Relaxed point defects in KAcSiSe4 (P21)

Each is one defect in a periodic cell, named by the atoms that it adds and removes. Nearby atoms may have rearranged, and its site needn't be the most stable one. Unless it was free, the lattice is the bulk crystal's, which may come from another functional.

One interstitial H atom (Ac8HK8Se32Si8, charge +1), loosely relaxed in r2SCAN+rVV10:
57
Lattice="-4.186 6.9684 -8.6022 -4.186 -6.9684 -8.6022 -13.8644 0 -0.0561" pbc="T T T"
K -20.459 0.12 -16.676
K -13.637 0.1 -16.641
Se -16.14 -1.58 -14.974
Se -9.214 -1.61 -15.045
Se -16.005 1.82 -14.938
Se -12.161 0.197 -13.446
Se -19.216 0.283 -13.438
Ac -8.391 -0.007 -12.554
Ac -15.145 0.06 -12.458
Se -14.237 -3.26 -12.365
Se -7.326 -3.249 -12.378
Se -14.168 3.709 -12.371
Se -7.316 3.753 -12.401
Si -18.545 0.236 -11.284
Si -11.695 0.135 -11.194
Se -17.273 -5.073 -10.822
Se -10.326 -5.096 -10.833
Se -10.413 -1.696 -10.838
Se -17.449 -1.636 -10.794
Se -17.169 1.934 -10.839
Se -10.272 1.865 -10.832
Se -13.484 0.167 -9.851
Se -6.568 0.446 -9.804
K -5.968 -3.623 -9.182
K -12.815 -3.429 -9.197
K -12.819 3.623 -9.209
K -5.988 3.831 -9.203
H -6.061 -0.493 -8.762
K -9.551 0.114 -8.002
K -16.212 0.15 -8.013
Se -15.625 -3.308 -7.418
Se -8.726 -3.321 -7.365
Se -8.773 3.633 -7.355
Se -15.643 3.698 -7.381
Se -4.993 -1.609 -6.488
Se -4.866 -5.162 -6.402
Se -11.912 -1.602 -6.409
Se -11.884 1.835 -6.368
Se -4.899 1.831 -6.432
Si -3.572 -3.335 -6.05
Si -10.507 -3.336 -5.997
Si -10.564 3.635 -6.004
Si -3.602 3.636 -6.031
Se -14.964 0.226 -4.885
Se -8.03 0.215 -4.876
Ac -13.971 -3.369 -4.793
Ac -7.009 -3.406 -4.779
Ac -7.057 3.511 -4.772
Ac -13.991 3.552 -4.763
Ac -11.025 0.081 -3.865
Ac -4.121 0.071 -3.907
Si -7.531 0.13 -2.633
Si -14.481 0.157 -2.645
Se -6.212 -1.672 -2.279
Se -13.167 -1.644 -2.269
Se -9.318 0.126 -1.28
Se -2.449 0.135 -1.288

One interstitial H atom (Ac8HK8Se32Si8, charge -1), loosely relaxed in r2SCAN+rVV10:
57
Lattice="-4.186 6.9684 -8.6022 -4.186 -6.9684 -8.6022 -13.8644 0 -0.0561" pbc="T T T"
K -13.603 0.107 -16.68
K -20.496 0.14 -16.626
Se -16.051 -1.59 -15.042
Se -9.158 -1.59 -15.009
Se -19.098 0.191 -13.459
Se -12.236 0.18 -13.455
Ac -15.242 0.102 -12.48
Ac -8.265 0.141 -12.472
Se -14.187 -3.231 -12.386
Se -14.241 3.661 -12.398
Se -7.222 -3.14 -12.336
Se -7.347 3.488 -12.238
Si -11.737 0.102 -11.208
Si -18.646 0.156 -11.208
Se -10.404 -1.687 -10.866
Se -17.225 -5.06 -10.757
Se -17.333 -1.646 -10.818
Se -10.378 1.849 -10.768
Se -17.264 1.909 -10.828
Se -13.548 0.089 -9.882
Se -6.592 0.168 -9.84
K -5.933 -3.47 -9.181
K -12.829 -3.383 -9.225
K -12.863 3.583 -9.227
K -5.882 3.607 -9.167
K -16.319 -0.018 -8.003
K -9.383 0.058 -8.033
Se -15.659 -3.442 -7.459
Se -8.805 -3.376 -7.39
Se -8.674 3.648 -7.366
Se -15.585 3.696 -7.355
Se -5.346 -1.64 -6.499
Se -11.909 -5.146 -6.394
Se -11.951 -1.597 -6.412
Se -11.79 1.844 -6.396
Se -4.773 -5.047 -6.332
Se -4.752 1.811 -6.326
Si -10.579 -3.354 -6.028
Si -10.471 3.642 -6.024
Si -3.524 3.681 -5.959
Si -3.521 -2.994 -5.947
H -2.826 -1.632 -5.612
Se -8.109 0.311 -4.896
Se -14.851 0.383 -4.859
Ac -7.056 -3.574 -4.811
Ac -14.07 -3.417 -4.809
Ac -6.975 3.51 -4.764
Ac -13.914 3.589 -4.742
Ac -4.017 -0.212 -3.989
Ac -11.064 0.09 -3.873
Si -7.524 0.146 -2.69
Si -14.446 0.194 -2.617
Se -13.18 -1.655 -2.289
Se -6.292 -1.721 -2.346
Se -6.029 1.802 -2.298
Se -2.43 0.142 -1.3
Se -9.305 0.176 -1.311

One interstitial H atom (Ac8HK8Se32Si8, atomic moments summing to 0.7 μB), loosely relaxed in r2SCAN+rVV10:
57
Lattice="-4.186 6.9684 -8.6022 -4.186 -6.9684 -8.6022 -13.8644 0 -0.0561" pbc="T T T"
K -13.584 0.09 -16.654
K -20.482 0.121 -16.64
Se -16.06 -1.593 -15.024
Se -9.153 -1.571 -15.037
Se -16.048 1.794 -15.014
Se -19.116 0.197 -13.459
Se -12.217 0.178 -13.433
Ac -15.229 0.08 -12.459
Ac -8.28 0.176 -12.484
Se -14.177 -3.262 -12.382
Se -7.28 -3.144 -12.38
Se -14.318 3.65 -12.368
Se -7.316 3.515 -12.306
Si -18.67 0.143 -11.203
Si -11.73 0.1 -11.183
Se -10.37 -1.677 -10.875
Se -17.362 -1.66 -10.819
Se -17.272 1.878 -10.783
Se -17.233 -5.058 -10.749
Se -10.368 1.852 -10.735
Se -13.532 0.084 -9.858
Se -6.63 0.165 -9.849
K -6.049 -3.498 -9.281
K -12.782 -3.387 -9.223
K -12.857 3.603 -9.2
K -5.91 3.622 -9.194
K -16.262 0.028 -8.028
K -9.393 0.077 -8.005
Se -15.591 -3.494 -7.42
Se -8.793 -3.346 -7.353
Se -15.603 3.68 -7.384
Se -8.679 3.655 -7.36
Se -5.31 -1.826 -6.544
Se -4.919 -4.994 -6.402
Se -11.965 -1.593 -6.404
Se -11.797 1.843 -6.4
Se -4.832 1.793 -6.395
Si -10.588 -3.347 -6.024
Si -10.478 3.638 -6.023
Si -3.537 3.653 -6.004
Si -3.348 -2.884 -5.933
H -2.757 -1.464 -5.65
Se -8.053 0.245 -4.89
Se -14.895 0.414 -4.852
Ac -13.933 -3.487 -4.77
Ac -6.984 3.513 -4.765
Ac -13.934 3.592 -4.752
Ac -7.15 -3.57 -4.722
Ac -4.055 -0.137 -3.946
Ac -11.044 0.097 -3.873
Si -7.512 0.127 -2.669
Si -14.451 0.199 -2.622
Se -6.253 -1.722 -2.307
Se -13.18 -1.646 -2.301
Se -6.04 1.808 -2.284
Se -2.446 0.128 -1.313
Se -9.291 0.162 -1.301
